Relaxed structures from a DFT study of CHCHCHC adsorbed on Si/Ti-terminated C54-TiSi2(131) (axes a < b < c)

They can include metastable forms and reference structures, such as a clean host or a free molecule. Learned potentials proposed many of the starting structures, and made any amorphous part.

A slab (C4H3Si48Ti24), relaxed in rev-vdW-DF2 with the first 36 atoms held:
79
Lattice="11.2998 0 0 -0.3276 9.7828 0 0 0 22.5" pbc="T T F"
Ti 2.534 0.134 6.02
Si -0.004 1.211 6
Si 8.731 2.317 6.04
Ti 6.192 3.394 6.02
Si 3.653 4.472 6
Si 1.088 5.578 6.04
Ti 9.849 6.655 6.02
Si 7.311 7.733 6
Si 4.746 8.839 6.04
Si 6.667 0.95 6.576
Si 4.103 2.057 6.615
Ti 1.564 3.134 6.596
Si 10.325 4.211 6.576
Si 7.76 5.317 6.615
Ti 5.221 6.395 6.596
Si 2.682 7.472 6.576
Si 0.117 8.578 6.615
Ti 8.879 9.656 6.596
Si 4.083 0.167 8.302
Si 1.518 1.274 8.342
Ti 10.279 2.351 8.322
Si 7.74 3.428 8.302
Si 5.175 4.535 8.342
Ti 2.636 5.612 8.322
Si 0.098 6.689 8.302
Si 8.832 7.796 8.342
Ti 6.294 8.873 8.322
Si 8.189 1.013 8.918
Ti 5.651 2.09 8.898
Si 3.112 3.168 8.878
Si 0.547 4.274 8.918
Ti 9.308 5.351 8.898
Si 6.769 6.428 8.878
Si 4.204 7.535 8.918
Ti 1.666 8.612 8.898
Si 10.427 9.69 8.878
Si 0.509 2.381 10.644
Si 9.294 3.461 10.624
Ti 6.679 4.577 10.639
Si 4.172 5.651 10.625
Si 7.798 8.969 10.61
Si 5.571 0.25 10.686
Ti 3.033 1.325 10.68
Si 1.611 6.775 10.68
Ti 10.373 7.843 10.663
Si 7.203 2.117 11.185
Ti 2.092 4.308 11.221
Si 10.879 5.406 11.194
Si 8.23 6.64 11.202
Ti 5.729 7.563 11.233
Si 3.223 8.662 11.194
Ti 9.715 1.037 11.309
Si 4.59 3.263 11.293
Si 0.61 9.777 11.309
Si 8.299 4.699 12.507
Ti 7.114 0.262 12.933
Si 4.639 1.308 12.903
Ti 10.753 3.554 12.944
Ti 3.153 6.77 12.88
Si 1.961 2.479 12.998
Si 5.658 5.697 13.022
Si 0.672 7.775 12.953
Si 9.338 8.877 12.96
Ti 9.862 6.439 13.443
Ti 6.367 3.2 13.489
Si 3.631 4.293 13.522
Si 1.109 5.339 13.546
Si 7.287 7.523 13.529
Si 4.717 8.637 13.516
Ti 2.222 9.771 13.46
Si 0.062 1.004 13.588
Si 8.978 1.893 13.637
C 8.654 3.777 14.059
C 7.517 1.5 14.781
H 7.183 0.514 15.162
C 7.787 3.856 15.228
C 7.218 2.633 15.613
H 7.581 4.793 15.749
H 6.557 2.545 16.48

A slab (C4H3Si48Ti24), relaxed in rev-vdW-DF2 with the first 36 atoms held:
79
Lattice="11.2998 0 0 -0.3276 9.7828 0 0 0 22.5" pbc="T T F"
Ti 2.534 0.134 6.02
Si -0.004 1.211 6
Si 8.731 2.317 6.04
Ti 6.192 3.394 6.02
Si 3.653 4.472 6
Si 1.088 5.578 6.04
Ti 9.849 6.655 6.02
Si 7.311 7.733 6
Si 4.746 8.839 6.04
Si 6.667 0.95 6.576
Si 4.103 2.057 6.615
Ti 1.564 3.134 6.596
Si 10.325 4.211 6.576
Si 7.76 5.317 6.615
Ti 5.221 6.395 6.596
Si 2.682 7.472 6.576
Si 0.117 8.578 6.615
Ti 8.879 9.656 6.596
Si 4.083 0.167 8.302
Si 1.518 1.274 8.342
Ti 10.279 2.351 8.322
Si 7.74 3.428 8.302
Si 5.175 4.535 8.342
Ti 2.636 5.612 8.322
Si 0.098 6.689 8.302
Si 8.832 7.796 8.342
Ti 6.294 8.873 8.322
Si 8.189 1.013 8.918
Ti 5.651 2.09 8.898
Si 3.112 3.168 8.878
Si 0.547 4.274 8.918
Ti 9.308 5.351 8.898
Si 6.769 6.428 8.878
Si 4.204 7.535 8.918
Ti 1.666 8.612 8.898
Si 10.427 9.69 8.878
Si 5.601 0.255 10.648
Si 0.483 2.377 10.553
Si 4.17 5.65 10.643
Si 7.853 8.915 10.612
Ti 3.049 1.288 10.657
Si 9.237 3.536 10.699
Ti 6.706 4.593 10.653
Si 1.617 6.751 10.693
Ti 10.381 7.836 10.662
Si 7.228 2.163 11.173
Si 10.879 5.395 11.194
Si 8.303 6.503 11.248
Ti 5.755 7.608 11.179
Si 3.239 8.618 11.201
Ti 9.706 1.06 11.251
Si 4.605 3.259 11.258
Ti 2.081 4.265 11.304
Si 0.62 9.755 11.284
Si 1.687 2.204 12.75
Ti 7.15 0.278 12.847
Si 4.72 1.21 12.824
Si 5.937 5.847 12.839
Ti 10.745 3.519 12.897
Si 9.338 8.952 12.929
Ti 3.229 6.708 12.967
Si 0.706 7.792 12.958
Si 8.283 4.574 13.058
Ti 9.866 6.518 13.442
Si 8.604 2.196 13.518
Ti 6.017 3.305 13.511
Si 3.382 4.015 13.512
Si 4.763 8.648 13.52
Ti 2.241 9.709 13.458
Si 0.993 5.417 13.551
Si 7.307 7.685 13.56
Si 11.093 1.057 13.698
C 4.746 5.189 14.067
C 4.013 2.787 14.801
H 3.523 1.881 15.18
C 5.384 4.697 15.279
C 4.986 3.405 15.655
H 6.135 5.269 15.829
H 5.399 2.898 16.53

A slab (C4H3Si48Ti24), relaxed in rev-vdW-DF2 with the first 36 atoms held:
79
Lattice="11.2998 0 0 -0.3276 9.7828 0 0 0 22.5" pbc="T T F"
Ti 2.534 0.134 6.02
Si -0.004 1.211 6
Si 8.731 2.317 6.04
Ti 6.192 3.394 6.02
Si 3.653 4.472 6
Si 1.088 5.578 6.04
Ti 9.849 6.655 6.02
Si 7.311 7.733 6
Si 4.746 8.839 6.04
Si 6.667 0.95 6.576
Si 4.103 2.057 6.615
Ti 1.564 3.134 6.596
Si 10.325 4.211 6.576
Si 7.76 5.317 6.615
Ti 5.221 6.395 6.596
Si 2.682 7.472 6.576
Si 0.117 8.578 6.615
Ti 8.879 9.656 6.596
Si 4.083 0.167 8.302
Si 1.518 1.274 8.342
Ti 10.279 2.351 8.322
Si 7.74 3.428 8.302
Si 5.175 4.535 8.342
Ti 2.636 5.612 8.322
Si 0.098 6.689 8.302
Si 8.832 7.796 8.342
Ti 6.294 8.873 8.322
Si 8.189 1.013 8.918
Ti 5.651 2.09 8.898
Si 3.112 3.168 8.878
Si 0.547 4.274 8.918
Ti 9.308 5.351 8.898
Si 6.769 6.428 8.878
Si 4.204 7.535 8.918
Ti 1.666 8.612 8.898
Si 10.427 9.69 8.878
Si 0.532 2.404 10.621
Ti 6.704 4.553 10.643
Si 4.152 5.641 10.56
Ti 10.356 7.84 10.65
Si 7.819 8.909 10.644
Si 5.589 0.245 10.672
Ti 3.074 1.316 10.695
Si 9.256 3.52 10.677
Si 1.578 6.772 10.658
Si 0.966 0.005 11.249
Ti 9.742 1.077 11.189
Si 7.216 2.101 11.178
Si 10.859 5.417 11.196
Si 8.259 6.501 11.23
Si 3.204 8.64 11.153
Si 4.603 3.255 11.295
Ti 2.068 4.324 11.259
Ti 5.715 7.564 11.294
Si 5.493 5.524 12.786
Ti 3.114 6.743 12.843
Si 9.632 9.048 12.828
Ti 10.793 3.56 12.883
Si 0.691 7.804 12.928
Ti 7.268 0.185 12.989
Si 4.709 1.254 12.998
Si 2.006 2.446 12.953
Si 8.281 4.632 12.967
Si 8.699 2.223 13.38
Ti 2.195 9.781 13.421
Ti 6.216 3.231 13.461
Si 0.996 5.451 13.549
Ti 9.787 6.608 13.464
Si -0.002 1.164 13.559
Si 3.558 4.286 13.61
Si 4.627 8.641 13.558
Si 6.908 7.281 13.673
C 8.349 8.44 14.018
C 5.848 8.11 15.079
C 7.976 9.314 15.124
H 9.005 0.252 15.554
C 6.684 9.188 15.612
H 5.238 7.587 15.827
H 6.673 0.029 16.445

A slab (C4H3Si48Ti24), relaxed in rev-vdW-DF2 with the first 36 atoms held:
79
Lattice="11.2998 0 0 -0.3276 9.7828 0 0 0 22.5" pbc="T T F"
Ti 2.534 0.134 6.02
Si -0.004 1.211 6
Si 8.731 2.317 6.04
Ti 6.192 3.394 6.02
Si 3.653 4.472 6
Si 1.088 5.578 6.04
Ti 9.849 6.655 6.02
Si 7.311 7.733 6
Si 4.746 8.839 6.04
Si 6.667 0.95 6.576
Si 4.103 2.057 6.615
Ti 1.564 3.134 6.596
Si 10.325 4.211 6.576
Si 7.76 5.317 6.615
Ti 5.221 6.395 6.596
Si 2.682 7.472 6.576
Si 0.117 8.578 6.615
Ti 8.879 9.656 6.596
Si 4.083 0.167 8.302
Si 1.518 1.274 8.342
Ti 10.279 2.351 8.322
Si 7.74 3.428 8.302
Si 5.175 4.535 8.342
Ti 2.636 5.612 8.322
Si 0.098 6.689 8.302
Si 8.832 7.796 8.342
Ti 6.294 8.873 8.322
Si 8.189 1.013 8.918
Ti 5.651 2.09 8.898
Si 3.112 3.168 8.878
Si 0.547 4.274 8.918
Ti 9.308 5.351 8.898
Si 6.769 6.428 8.878
Si 4.204 7.535 8.918
Ti 1.666 8.612 8.898
Si 10.427 9.69 8.878
Ti 3.031 1.305 10.639
Si 0.522 2.377 10.611
Si 9.295 3.495 10.611
Si 4.156 5.655 10.609
Si 7.824 8.911 10.649
Si 5.609 0.244 10.669
Ti 6.686 4.593 10.683
Si 1.616 6.79 10.691
Ti 10.351 7.856 10.686
Ti 9.715 1.062 11.248
Si 7.232 2.145 11.154
Si 4.565 3.255 11.226
Ti 2.075 4.314 11.223
Si 10.888 5.426 11.174
Si 3.241 8.662 11.197
Si 8.262 6.498 11.3
Ti 5.744 7.543 11.26
Si 0.624 9.78 11.305
Si 4.588 1.232 12.801
Ti 7.11 0.342 12.949
Ti 10.83 3.575 12.863
Si 8.354 4.54 12.912
Ti 3.172 6.781 12.893
Si 0.709 7.783 12.94
Si 2.007 2.465 12.969
Si 9.425 9.023 13
Si 5.647 5.757 13.089
Ti 6.144 3.158 13.405
Si 3.633 4.298 13.445
Si 7.395 7.696 13.399
Si 0.042 1.098 13.543
Si 8.909 2.172 13.494
Ti 9.876 6.542 13.459
Ti 2.214 9.766 13.473
Si 1.122 5.381 13.564
Si 4.736 8.64 13.557
C 7.027 4.938 14.219
C 7.516 1.827 14.7
H 7.389 0.793 15.101
C 6.668 4.181 15.378
C 6.861 2.789 15.559
H 5.952 4.628 16.079
H 6.301 2.359 16.396
